Relaxed structures from a DFT study of B at the coincidence interface of Ru(0001) with bcc Ta(110)

They can include metastable forms and reference structures, such as a clean host or a free molecule. Learned potentials proposed many of the starting structures, and made any amorphous part.

A periodic cell (BRu84Ta40), relaxed in r2SCAN with the first 22 atoms held:
125
Lattice="-4.0563 7.0257 0 -6.7605 -7.0257 0 -0.5443 -0.341 24.4468" pbc="T T T"
Ta -5.84 -5.061 20.402
Ta -8.843 -3.606 20.443
Ta -6.482 -2.196 20.449
Ta -9.472 -0.865 20.43
Ta -4.063 -0.865 20.43
Ta -7.08 0.648 20.432
Ta -1.671 0.648 20.432
Ta -4.488 1.965 20.402
Ta -7.491 3.42 20.443
Ta -5.131 4.83 20.449
Ru -6.695 -4.581 22.696
Ru -5.197 -2.349 22.712
Ru -7.977 -2.241 22.729
Ru -2.569 -2.241 22.729
Ru -9.255 0.135 22.736
Ru -3.846 0.135 22.736
Ru -7.994 2.344 22.735
Ru -2.585 2.344 22.735
Ru -5.344 2.445 22.696
Ru -3.846 4.677 22.712
Ru -6.494 -0.021 22.759
Ru -1.085 -0.021 22.759
Ru -6.03 -5.847 0.423
Ru -7.413 -3.506 0.416
Ru -4.701 -3.529 0.409
Ru -8.746 -1.159 0.415
Ru -6.027 -1.194 0.42
Ru -3.338 -1.16 0.413
Ru -7.36 1.156 0.434
Ru -4.678 1.179 0.423
Ru -1.952 1.158 0.437
Ru -6.061 3.519 0.417
Ru -3.348 3.497 0.409
Ru -4.675 5.831 0.419
Ru -6.032 -4.294 2.52
Ru -7.38 -1.96 2.519
Ru -4.666 -1.967 2.515
Ru -1.97 -1.958 2.515
Ru -8.723 0.383 2.525
Ru -6.017 0.374 2.526
Ru -3.315 0.383 2.522
Ru -0.608 0.374 2.524
Ru -7.38 2.721 2.524
Ru -4.679 2.733 2.522
Ru -1.973 2.722 2.52
Ru -3.316 5.06 2.516
Ru -6.014 -5.867 4.658
Ru -7.368 -3.53 4.659
Ru -4.664 -3.528 4.665
Ru -8.721 -1.186 4.659
Ru -6.008 -1.188 4.659
Ru -3.308 -1.187 4.653
Ru -7.365 1.156 4.654
Ru -4.658 1.159 4.655
Ru -1.955 1.157 4.661
Ru -6.015 3.5 4.664
Ru -3.309 3.502 4.664
Ru -4.66 5.841 4.661
Ru -5.999 -4.314 6.8
Ru -7.354 -1.981 6.783
Ru -4.635 -1.977 6.796
Ru -8.711 0.364 6.794
Ru -6.001 0.375 6.784
Ru -3.291 0.361 6.79
Ru -0.595 0.38 6.8
Ru -7.355 2.72 6.804
Ru -4.651 2.726 6.789
Ru -1.948 2.721 6.809
Ru -5.991 5.048 6.803
Ru -3.291 5.064 6.809
Ru -5.994 -5.877 8.915
Ru -7.347 -3.542 8.912
Ru -4.646 -3.53 8.916
Ru -8.666 -1.204 8.908
Ru -5.99 -1.235 8.865
Ru -3.255 -1.21 8.892
Ru -7.372 1.157 8.877
Ru -4.608 1.175 8.856
Ru -1.96 1.153 8.898
Ru -6.001 3.478 8.941
Ru -3.303 3.513 8.907
Ru -4.641 5.845 8.916
Ru -5.919 0.329 10.831
Ru -8.759 0.316 11.047
Ru -0.631 0.456 11.007
Ru -5.964 -4.375 11.08
Ru -7.234 -2.063 11.099
Ru -10.008 -1.923 11.052
Ru -4.589 -1.925 11.051
Ru -3.329 0.315 11.055
Ru -7.397 2.705 11.092
Ru -4.592 2.664 11.059
Ru -2.001 2.733 11.053
Ru -5.88 4.984 11.099
B -7.163 0.864 12.28
Ta -7.485 -4.267 13.341
Ta -5.103 -2.863 13.373
Ta -2.671 -1.488 13.393
Ta -8.091 -1.365 13.362
Ta -10.978 -0.198 13.364
Ta -5.435 -0.14 13.381
Ta -3.076 1.334 13.371
Ta -6.105 2.716 13.364
Ta -3.656 4.078 13.352
Ta -8.76 1.467 13.577
Ta -8.929 -3.597 15.723
Ta -9.499 -0.772 15.736
Ta -1.636 0.595 15.745
Ta -4.607 2.029 15.735
Ta -7.581 3.427 15.744
Ta -5.151 4.821 15.746
Ta -6.032 -4.945 15.819
Ta -6.537 -2.144 15.756
Ta -4.064 -0.788 15.764
Ta -7.048 0.631 15.801
Ta -7.426 -4.306 18.07
Ta -5.009 -2.881 18.086
Ta -7.973 -1.501 18.075
Ta -2.557 -1.52 18.079
Ta -10.963 -0.09 18.076
Ta -5.553 -0.081 18.086
Ta -8.509 1.32 18.095
Ta -3.103 1.307 18.072
Ta -6.058 2.711 18.06
Ta -3.651 4.132 18.07

A periodic cell (BRu84Ta40), relaxed in r2SCAN with the first 22 atoms held:
125
Lattice="-4.0563 7.0257 0 -6.7605 -7.0257 0 -0.5443 -0.341 24.4468" pbc="T T T"
Ta -5.84 -5.061 20.402
Ta -8.843 -3.606 20.443
Ta -6.482 -2.196 20.449
Ta -9.472 -0.865 20.43
Ta -4.063 -0.865 20.43
Ta -7.08 0.648 20.432
Ta -1.671 0.648 20.432
Ta -4.488 1.965 20.402
Ta -7.491 3.42 20.443
Ta -5.131 4.83 20.449
Ru -6.695 -4.581 22.696
Ru -5.197 -2.349 22.712
Ru -7.977 -2.241 22.729
Ru -2.569 -2.241 22.729
Ru -9.255 0.135 22.736
Ru -3.846 0.135 22.736
Ru -7.994 2.344 22.735
Ru -2.585 2.344 22.735
Ru -5.344 2.445 22.696
Ru -3.846 4.677 22.712
Ru -6.494 -0.021 22.759
Ru -1.085 -0.021 22.759
Ru -6.041 -5.831 0.418
Ru -7.424 -3.49 0.419
Ru -4.712 -3.514 0.409
Ru -6.039 -1.178 0.42
Ru -8.757 -1.144 0.415
Ru -3.349 -1.144 0.413
Ru -7.372 1.174 0.439
Ru -4.689 1.195 0.421
Ru -1.963 1.173 0.439
Ru -6.072 3.536 0.417
Ru -3.36 3.512 0.408
Ru -4.687 5.847 0.422
Ru -6.052 -4.265 2.525
Ru -7.399 -1.929 2.518
Ru -4.688 -1.938 2.516
Ru -1.992 -1.929 2.518
Ru -8.746 0.412 2.524
Ru -6.037 0.404 2.525
Ru -3.337 0.411 2.522
Ru -0.628 0.403 2.531
Ru -7.401 2.751 2.521
Ru -4.701 2.76 2.521
Ru -1.994 2.751 2.521
Ru -3.336 5.088 2.516
Ru -6.044 -5.823 4.651
Ru -7.399 -3.483 4.665
Ru -4.693 -3.481 4.663
Ru -8.747 -1.142 4.662
Ru -6.042 -1.141 4.653
Ru -3.339 -1.143 4.661
Ru -7.396 1.199 4.661
Ru -4.693 1.201 4.659
Ru -1.992 1.199 4.66
Ru -6.044 3.542 4.664
Ru -3.346 3.542 4.659
Ru -4.692 5.882 4.663
Ru -6.037 -4.251 6.797
Ru -7.383 -1.912 6.797
Ru -4.685 -1.905 6.8
Ru -1.975 -1.922 6.801
Ru -8.743 0.423 6.794
Ru -6.051 0.435 6.804
Ru -3.34 0.422 6.803
Ru -0.647 0.433 6.794
Ru -7.391 2.77 6.795
Ru -4.687 2.767 6.807
Ru -1.995 2.777 6.787
Ru -3.335 5.116 6.79
Ru -6.05 -5.818 8.877
Ru -7.421 -3.463 8.892
Ru -4.659 -3.44 8.882
Ru -8.718 -1.143 8.899
Ru -6.034 -1.116 8.905
Ru -3.301 -1.141 8.896
Ru -7.421 1.227 8.928
Ru -4.7 1.202 8.915
Ru -2.023 1.241 8.905
Ru -6.039 3.547 8.92
Ru -3.344 3.573 8.898
Ru -4.678 5.908 8.906
Ru -6.033 -4.167 10.915
Ru -10.058 -1.872 11.042
Ru -4.648 -1.859 11.048
Ru -8.751 0.383 11.026
Ru -3.38 0.369 11.042
Ru -0.73 0.47 10.996
Ru -4.655 2.722 11.043
Ru -7.282 -1.952 11.066
Ru -6.106 0.53 11.072
Ru -7.416 2.826 11.096
Ru -2.035 2.834 11.076
Ru -5.905 5.067 11.08
B -6.08 -5.658 12.227
Ta -5.021 -3.087 13.343
Ta -7.475 -4.358 13.408
Ta -8.076 -1.553 13.397
Ta -2.713 -1.553 13.378
Ta -10.948 -0.315 13.416
Ta -5.489 -0.257 13.372
Ta -3.078 1.262 13.371
Ta -6.026 2.664 13.359
Ta -3.652 3.979 13.358
Ta -8.312 1.209 13.486
Ta -6.481 -2.281 15.75
Ta -4.053 -0.859 15.74
Ta -1.6 0.54 15.749
Ta -4.584 1.966 15.736
Ta -7.545 3.346 15.735
Ta -5.144 4.768 15.746
Ta -5.933 -5.063 15.78
Ta -8.915 -3.671 15.767
Ta -9.458 -0.853 15.761
Ta -6.97 0.514 15.793
Ta -7.395 -4.356 18.065
Ta -4.991 -2.935 18.079
Ta -7.951 -1.557 18.084
Ta -2.551 -1.552 18.072
Ta -10.948 -0.127 18.078
Ta -5.531 -0.13 18.08
Ta -8.491 1.275 18.089
Ta -3.085 1.278 18.075
Ta -6.042 2.677 18.058
Ta -3.642 4.096 18.081

A periodic cell (BRu84Ta40), relaxed in r2SCAN with the first 22 atoms held:
125
Lattice="-4.0563 7.0257 0 -6.7605 -7.0257 0 -0.5443 -0.341 24.4468" pbc="T T T"
Ta -5.84 -5.061 20.402
Ta -8.843 -3.606 20.443
Ta -6.482 -2.196 20.449
Ta -9.472 -0.865 20.43
Ta -4.063 -0.865 20.43
Ta -7.08 0.648 20.432
Ta -1.671 0.648 20.432
Ta -4.488 1.965 20.402
Ta -7.491 3.42 20.443
Ta -5.131 4.83 20.449
Ru -6.695 -4.581 22.696
Ru -5.197 -2.349 22.712
Ru -7.977 -2.241 22.729
Ru -2.569 -2.241 22.729
Ru -9.255 0.135 22.736
Ru -3.846 0.135 22.736
Ru -7.994 2.344 22.735
Ru -2.585 2.344 22.735
Ru -5.344 2.445 22.696
Ru -3.846 4.677 22.712
Ru -6.494 -0.021 22.759
Ru -1.085 -0.021 22.759
Ru -6.054 -5.852 0.423
Ru -7.439 -3.513 0.413
Ru -4.726 -3.534 0.408
Ru -8.773 -1.166 0.416
Ru -6.053 -1.199 0.42
Ru -3.365 -1.166 0.416
Ru -7.386 1.151 0.438
Ru -4.702 1.174 0.422
Ru -1.977 1.151 0.439
Ru -6.087 3.514 0.416
Ru -3.374 3.492 0.409
Ru -4.701 5.827 0.416
Ru -6.081 -4.304 2.522
Ru -7.426 -1.969 2.516
Ru -4.714 -1.976 2.516
Ru -2.017 -1.968 2.519
Ru -8.771 0.374 2.522
Ru -6.063 0.364 2.524
Ru -3.363 0.374 2.52
Ru -0.653 0.364 2.53
Ru -7.428 2.712 2.519
Ru -4.727 2.722 2.522
Ru -2.018 2.713 2.521
Ru -3.362 5.05 2.52
Ru -4.734 1.144 4.65
Ru -6.084 -5.88 4.659
Ru -7.434 -3.543 4.665
Ru -4.736 -3.541 4.656
Ru -8.786 -1.2 4.662
Ru -6.083 -1.2 4.662
Ru -3.383 -1.199 4.659
Ru -7.436 1.142 4.656
Ru -2.026 1.142 4.659
Ru -6.087 3.481 4.665
Ru -3.378 3.483 4.664
Ru -4.73 5.826 4.655
Ru -6.091 -4.337 6.814
Ru -7.436 -1.998 6.797
Ru -4.745 -1.988 6.796
Ru -2.035 -1.996 6.787
Ru -8.804 0.354 6.789
Ru -6.102 0.36 6.799
Ru -3.391 0.356 6.783
Ru -0.692 0.362 6.802
Ru -7.456 2.697 6.803
Ru -4.733 2.689 6.784
Ru -2.037 2.694 6.811
Ru -3.382 5.038 6.792
Ru -6.127 -5.917 8.94
Ru -7.447 -3.58 8.91
Ru -4.761 -3.541 8.913
Ru -8.77 -1.21 8.875
Ru -6.1 -1.206 8.911
Ru -3.402 -1.199 8.858
Ru -7.482 1.138 8.903
Ru -4.767 1.121 8.907
Ru -2.072 1.132 8.918
Ru -6.095 3.418 8.876
Ru -3.401 3.471 8.907
Ru -4.747 5.817 8.885
Ru -2.124 -2.098 10.897
Ru -7.37 -2.073 11.027
Ru -8.842 0.303 11.044
Ru -3.466 0.308 11.044
Ru -7.506 2.713 11.035
Ru -3.292 5.033 10.972
Ru -6.072 -4.413 11.099
Ru -4.72 -1.894 11.07
Ru -6.212 0.387 11.083
Ru -0.782 0.381 11.088
Ru -4.698 2.621 11.078
Ru -2.091 2.724 11.077
B -4.811 5.541 12.188
Ta -8.274 1.426 13.35
Ta -5.96 2.852 13.335
Ta -7.357 -4.191 13.36
Ta -4.932 -2.89 13.364
Ta -7.905 -1.351 13.368
Ta -2.587 -1.342 13.414
Ta -5.362 -0.038 13.397
Ta -2.965 1.402 13.367
Ta -3.502 4.134 13.447
Ta -10.675 0.067 13.475
Ta -5.848 -4.931 15.745
Ta -6.406 -2.138 15.74
Ta -4.512 2.094 15.747
Ta -7.471 3.479 15.727
Ta -8.812 -3.563 15.764
Ta -9.359 -0.746 15.771
Ta -3.987 -0.727 15.763
Ta -6.913 0.663 15.76
Ta -1.515 0.654 15.773
Ta -5.056 4.889 15.788
Ta -7.358 -4.287 18.064
Ta -4.951 -2.869 18.069
Ta -7.906 -1.488 18.083
Ta -2.501 -1.487 18.081
Ta -10.9 -0.056 18.084
Ta -5.494 -0.058 18.074
Ta -8.448 1.344 18.083
Ta -3.044 1.34 18.085
Ta -6.007 2.74 18.06
Ta -3.599 4.158 18.087

A periodic cell (BRu84Ta40), relaxed in r2SCAN with the first 22 atoms held:
125
Lattice="-4.0563 7.0257 0 -6.7605 -7.0257 0 -0.5443 -0.341 24.4468" pbc="T T T"
Ta -5.84 -5.061 20.402
Ta -8.843 -3.606 20.443
Ta -6.482 -2.196 20.449
Ta -9.472 -0.865 20.43
Ta -4.063 -0.865 20.43
Ta -7.08 0.648 20.432
Ta -1.671 0.648 20.432
Ta -4.488 1.965 20.402
Ta -7.491 3.42 20.443
Ta -5.131 4.83 20.449
Ru -6.695 -4.581 22.696
Ru -5.197 -2.349 22.712
Ru -7.977 -2.241 22.729
Ru -2.569 -2.241 22.729
Ru -9.255 0.135 22.736
Ru -3.846 0.135 22.736
Ru -7.994 2.344 22.735
Ru -2.585 2.344 22.735
Ru -5.344 2.445 22.696
Ru -3.846 4.677 22.712
Ru -6.494 -0.021 22.759
Ru -1.085 -0.021 22.759
Ru -6.056 -5.838 0.421
Ru -7.44 -3.497 0.415
Ru -4.727 -3.521 0.409
Ru -8.774 -1.151 0.416
Ru -6.055 -1.185 0.42
Ru -3.366 -1.151 0.415
Ru -7.388 1.167 0.438
Ru -4.704 1.19 0.421
Ru -1.979 1.167 0.439
Ru -6.088 3.529 0.416
Ru -3.375 3.506 0.406
Ru -4.702 5.841 0.419
Ru -6.082 -4.278 2.521
Ru -7.428 -1.942 2.516
Ru -4.716 -1.949 2.517
Ru -2.019 -1.941 2.515
Ru -8.773 0.399 2.521
Ru -6.065 0.391 2.522
Ru -3.365 0.401 2.519
Ru -0.655 0.391 2.527
Ru -7.429 2.738 2.52
Ru -4.729 2.749 2.524
Ru -2.02 2.74 2.522
Ru -3.363 5.076 2.518
Ru -6.086 -5.842 4.658
Ru -7.439 -3.503 4.667
Ru -4.738 -3.503 4.656
Ru -8.79 -1.159 4.665
Ru -6.087 -1.158 4.66
Ru -3.385 -1.158 4.659
Ru -7.44 1.18 4.657
Ru -4.738 1.186 4.654
Ru -2.029 1.183 4.657
Ru -6.089 3.522 4.664
Ru -3.383 3.524 4.655
Ru -4.731 5.866 4.661
Ru -6.092 -4.281 6.807
Ru -7.441 -1.942 6.795
Ru -4.755 -1.939 6.788
Ru -2.035 -1.939 6.784
Ru -8.805 0.399 6.801
Ru -6.106 0.418 6.799
Ru -3.397 0.421 6.782
Ru -0.695 0.415 6.798
Ru -7.457 2.745 6.802
Ru -4.737 2.747 6.802
Ru -2.045 2.747 6.812
Ru -3.388 5.086 6.799
Ru -3.429 -1.124 8.814
Ru -6.12 -5.856 8.917
Ru -7.454 -3.519 8.909
Ru -4.753 -3.475 8.905
Ru -8.785 -1.162 8.892
Ru -6.103 -1.14 8.905
Ru -7.483 1.2 8.914
Ru -4.771 1.196 8.927
Ru -2.078 1.19 8.919
Ru -6.111 3.492 8.881
Ru -3.398 3.539 8.912
Ru -4.733 5.897 8.885
Ru -2.092 -1.953 10.839
Ru -6.058 -4.333 11.04
Ru -7.375 -2.005 11.003
Ru -3.47 0.349 11.042
Ru -4.714 -1.852 11.057
Ru -8.872 0.339 11.056
Ru -6.19 0.47 11.087
Ru -0.762 0.486 11.106
Ru -4.698 2.73 11.109
Ru -7.506 2.78 11.064
Ru -2.078 2.781 11.085
Ru -3.333 5.125 11.061
B -4.936 4.657 12.346
Ta -7.314 -4.336 13.344
Ta -4.957 -2.948 13.354
Ta -2.646 -1.453 13.395
Ta -7.903 -1.414 13.37
Ta -10.784 -0.225 13.37
Ta -5.397 -0.106 13.397
Ta -8.409 1.338 13.352
Ta -2.919 1.253 13.373
Ta -5.991 2.736 13.365
Ta -3.335 3.944 13.558
Ta -5.87 -5.021 15.723
Ta -6.407 -2.201 15.743
Ta -9.376 -0.825 15.736
Ta -6.947 0.602 15.746
Ta -4.514 2.01 15.747
Ta -7.492 3.409 15.731
Ta -8.764 -3.667 15.818
Ta -4 -0.799 15.767
Ta -1.512 0.542 15.758
Ta -5.057 4.792 15.803
Ta -7.349 -4.337 18.068
Ta -4.953 -2.901 18.07
Ta -7.912 -1.524 18.078
Ta -2.509 -1.532 18.088
Ta -10.905 -0.112 18.072
Ta -5.504 -0.092 18.075
Ta -8.46 1.303 18.071
Ta -3.049 1.29 18.086
Ta -6.015 2.7 18.06
Ta -3.601 4.113 18.097

A periodic cell (BRu84Ta40), relaxed in r2SCAN with the first 22 atoms held:
125
Lattice="-4.0563 7.0257 0 -6.7605 -7.0257 0 -0.5443 -0.341 24.4468" pbc="T T T"
Ta -5.84 -5.061 20.402
Ta -8.843 -3.606 20.443
Ta -6.482 -2.196 20.449
Ta -9.472 -0.865 20.43
Ta -4.063 -0.865 20.43
Ta -7.08 0.648 20.432
Ta -1.671 0.648 20.432
Ta -4.488 1.965 20.402
Ta -7.491 3.42 20.443
Ta -5.131 4.83 20.449
Ru -6.695 -4.581 22.696
Ru -5.197 -2.349 22.712
Ru -7.977 -2.241 22.729
Ru -2.569 -2.241 22.729
Ru -9.255 0.135 22.736
Ru -3.846 0.135 22.736
Ru -7.994 2.344 22.735
Ru -2.585 2.344 22.735
Ru -5.344 2.445 22.696
Ru -3.846 4.677 22.712
Ru -6.494 -0.021 22.759
Ru -1.085 -0.021 22.759
Ru -6.064 -5.838 0.421
Ru -7.448 -3.499 0.414
Ru -4.736 -3.521 0.406
Ru -8.782 -1.152 0.411
Ru -6.065 -1.186 0.42
Ru -3.375 -1.152 0.413
Ru -7.396 1.166 0.436
Ru -4.713 1.188 0.42
Ru -1.988 1.165 0.437
Ru -6.096 3.527 0.413
Ru -3.384 3.504 0.407
Ru -4.712 5.84 0.421
Ru -6.096 -4.278 2.521
Ru -4.731 -1.952 2.513
Ru -7.444 -1.944 2.518
Ru -2.037 -1.945 2.513
Ru -8.788 0.397 2.521
Ru -6.08 0.388 2.524
Ru -3.381 0.397 2.517
Ru -0.672 0.389 2.525
Ru -7.447 2.736 2.517
Ru -4.746 2.747 2.518
Ru -2.037 2.736 2.515
Ru -3.378 5.074 2.515
Ru -6.11 -5.842 4.65
Ru -2.059 1.178 4.649
Ru -7.463 -3.504 4.659
Ru -4.76 -3.503 4.658
Ru -8.816 -1.161 4.655
Ru -6.109 -1.165 4.656
Ru -3.41 -1.163 4.659
Ru -7.462 1.18 4.656
Ru -4.758 1.179 4.651
Ru -6.112 3.519 4.658
Ru -3.41 3.518 4.658
Ru -4.759 5.862 4.655
Ru -6.13 -4.275 6.802
Ru -7.469 -1.949 6.79
Ru -4.783 -1.936 6.806
Ru -2.073 -1.949 6.786
Ru -8.835 0.403 6.788
Ru -6.132 0.395 6.79
Ru -3.43 0.397 6.799
Ru -0.735 0.413 6.778
Ru -7.484 2.748 6.8
Ru -4.777 2.733 6.793
Ru -2.068 2.748 6.789
Ru -3.427 5.085 6.783
Ru -6.188 -5.831 8.88
Ru -7.488 -3.497 8.931
Ru -4.795 -3.488 8.902
Ru -8.824 -1.168 8.862
Ru -6.167 -1.161 8.946
Ru -3.426 -1.174 8.892
Ru -7.491 1.196 8.879
Ru -4.807 1.166 8.914
Ru -2.11 1.195 8.894
Ru -6.131 3.505 8.894
Ru -3.437 3.513 8.868
Ru -4.821 5.898 8.867
Ru -8.9 0.462 10.902
Ru -3.513 5.104 10.896
Ru -2.033 -2 10.99
Ru -3.49 0.341 11.04
Ru -2.123 2.758 11.037
Ru -6.106 -4.319 11.059
Ru -7.484 -1.995 11.138
Ru -4.776 -1.873 11.057
Ru -6.203 0.463 11.093
Ru -0.848 0.46 11.085
Ru -4.725 2.703 11.057
Ru -7.533 2.762 11.056
B -9.057 -1.03 12.282
Ta -4.832 -3.001 13.349
Ta -8.304 1.202 13.336
Ta -2.946 1.386 13.344
Ta -5.975 2.773 13.322
Ta -3.442 4.14 13.327
Ta -7.297 -4.332 13.357
Ta -2.505 -1.396 13.362
Ta -10.795 -0.103 13.437
Ta -5.284 -0.099 13.373
Ta -7.6 -1.555 13.763
Ta -5.809 -5.041 15.732
Ta -8.811 -3.617 15.736
Ta -3.921 -0.775 15.729
Ta -4.499 2.045 15.714
Ta -7.43 3.417 15.705
Ta -5.023 4.831 15.704
Ta -9.358 -0.794 15.842
Ta -6.886 0.606 15.766
Ta -1.508 0.611 15.764
Ta -6.285 -2.266 15.873
Ta -5.998 2.708 18.04
Ta -7.347 -4.336 18.067
Ta -4.914 -2.911 18.101
Ta -7.897 -1.524 18.125
Ta -2.483 -1.507 18.063
Ta -10.892 -0.097 18.085
Ta -5.472 -0.086 18.084
Ta -8.439 1.3 18.089
Ta -3.036 1.321 18.071
Ta -3.593 4.127 18.073

A periodic cell (BRu84Ta40), relaxed in r2SCAN with the first 22 atoms held:
125
Lattice="-4.0563 7.0257 0 -6.7605 -7.0257 0 -0.5443 -0.341 24.4468" pbc="T T T"
Ta -5.84 -5.061 20.402
Ta -8.843 -3.606 20.443
Ta -6.482 -2.196 20.449
Ta -9.472 -0.865 20.43
Ta -4.063 -0.865 20.43
Ta -7.08 0.648 20.432
Ta -1.671 0.648 20.432
Ta -4.488 1.965 20.402
Ta -7.491 3.42 20.443
Ta -5.131 4.83 20.449
Ru -6.695 -4.581 22.696
Ru -5.197 -2.349 22.712
Ru -7.977 -2.241 22.729
Ru -2.569 -2.241 22.729
Ru -9.255 0.135 22.736
Ru -3.846 0.135 22.736
Ru -7.994 2.344 22.735
Ru -2.585 2.344 22.735
Ru -5.344 2.445 22.696
Ru -3.846 4.677 22.712
Ru -6.494 -0.021 22.759
Ru -1.085 -0.021 22.759
Ru -6.043 -5.854 0.423
Ru -7.427 -3.515 0.414
Ru -4.715 -3.537 0.409
Ru -8.761 -1.167 0.414
Ru -6.04 -1.202 0.419
Ru -3.352 -1.167 0.414
Ru -7.374 1.15 0.438
Ru -1.966 1.149 0.438
Ru -4.69 1.171 0.423
Ru -6.074 3.512 0.415
Ru -3.362 3.489 0.409
Ru -4.689 5.825 0.42
Ru -6.057 -4.307 2.523
Ru -7.404 -1.972 2.515
Ru -4.692 -1.981 2.516
Ru -1.995 -1.972 2.519
Ru -8.749 0.369 2.521
Ru -6.041 0.361 2.524
Ru -3.34 0.37 2.523
Ru -0.633 0.361 2.525
Ru -7.405 2.709 2.519
Ru -4.705 2.719 2.523
Ru -1.997 2.708 2.52
Ru -3.339 5.046 2.515
Ru -6.053 -5.886 4.653
Ru -7.406 -3.55 4.666
Ru -4.702 -3.548 4.663
Ru -8.755 -1.209 4.657
Ru -6.049 -1.209 4.659
Ru -3.346 -1.206 4.654
Ru -7.403 1.135 4.658
Ru -4.697 1.139 4.655
Ru -1.995 1.137 4.663
Ru -6.051 3.476 4.663
Ru -3.348 3.478 4.667
Ru -4.696 5.822 4.661
Ru -6.055 -4.34 6.806
Ru -7.394 -2.007 6.794
Ru -4.691 -1.992 6.796
Ru -1.987 -1.999 6.795
Ru -8.772 0.335 6.789
Ru -6.049 0.342 6.783
Ru -3.351 0.34 6.801
Ru -0.651 0.357 6.796
Ru -7.408 2.69 6.799
Ru -4.693 2.682 6.803
Ru -1.998 2.695 6.812
Ru -3.343 5.031 6.797
Ru -7.433 1.079 8.835
Ru -6.066 -5.913 8.917
Ru -7.397 -3.578 8.922
Ru -4.729 -3.553 8.894
Ru -8.726 -1.24 8.887
Ru -6.044 -1.217 8.904
Ru -3.318 -1.228 8.896
Ru -4.716 1.107 8.915
Ru -2.026 1.132 8.907
Ru -6.026 3.444 8.885
Ru -3.361 3.48 8.915
Ru -4.691 5.814 8.898
Ru -7.44 2.611 10.906
Ru -8.791 0.292 11.044
Ru -3.389 0.315 11.049
Ru -6.157 0.388 11.034
Ru -0.749 0.377 11.043
Ru -2.045 2.726 11.047
Ru -3.301 5.099 11.033
Ru -6.03 -4.426 11.106
Ru -7.271 -2.083 11.089
Ru -4.666 -1.913 11.054
Ru -4.652 2.604 11.082
Ru -5.915 4.949 11.057
B -3.341 -2.988 12.276
Ta -8.413 1.5 13.348
Ta -7.435 -4.248 13.35
Ta -8.002 -1.345 13.369
Ta -2.549 -1.284 13.425
Ta -10.76 -0.038 13.372
Ta -5.413 -0.033 13.39
Ta -3.027 1.44 13.372
Ta -5.964 2.776 13.408
Ta -3.602 4.163 13.362
Ta -5.165 -2.792 13.496
Ta -5.909 -4.93 15.736
Ta -8.872 -3.552 15.735
Ta -9.422 -0.726 15.731
Ta -6.979 0.686 15.745
Ta -1.55 0.656 15.742
Ta -5.097 4.886 15.746
Ta -6.497 -2.111 15.799
Ta -4.022 -0.731 15.762
Ta -4.538 2.084 15.777
Ta -7.524 3.478 15.78
Ta -7.384 -4.29 18.057
Ta -4.976 -2.864 18.09
Ta -7.942 -1.481 18.08
Ta -2.521 -1.484 18.079
Ta -10.923 -0.057 18.069
Ta -5.523 -0.05 18.082
Ta -8.475 1.348 18.079
Ta -3.064 1.339 18.082
Ta -6.033 2.744 18.067
Ta -3.623 4.156 18.075
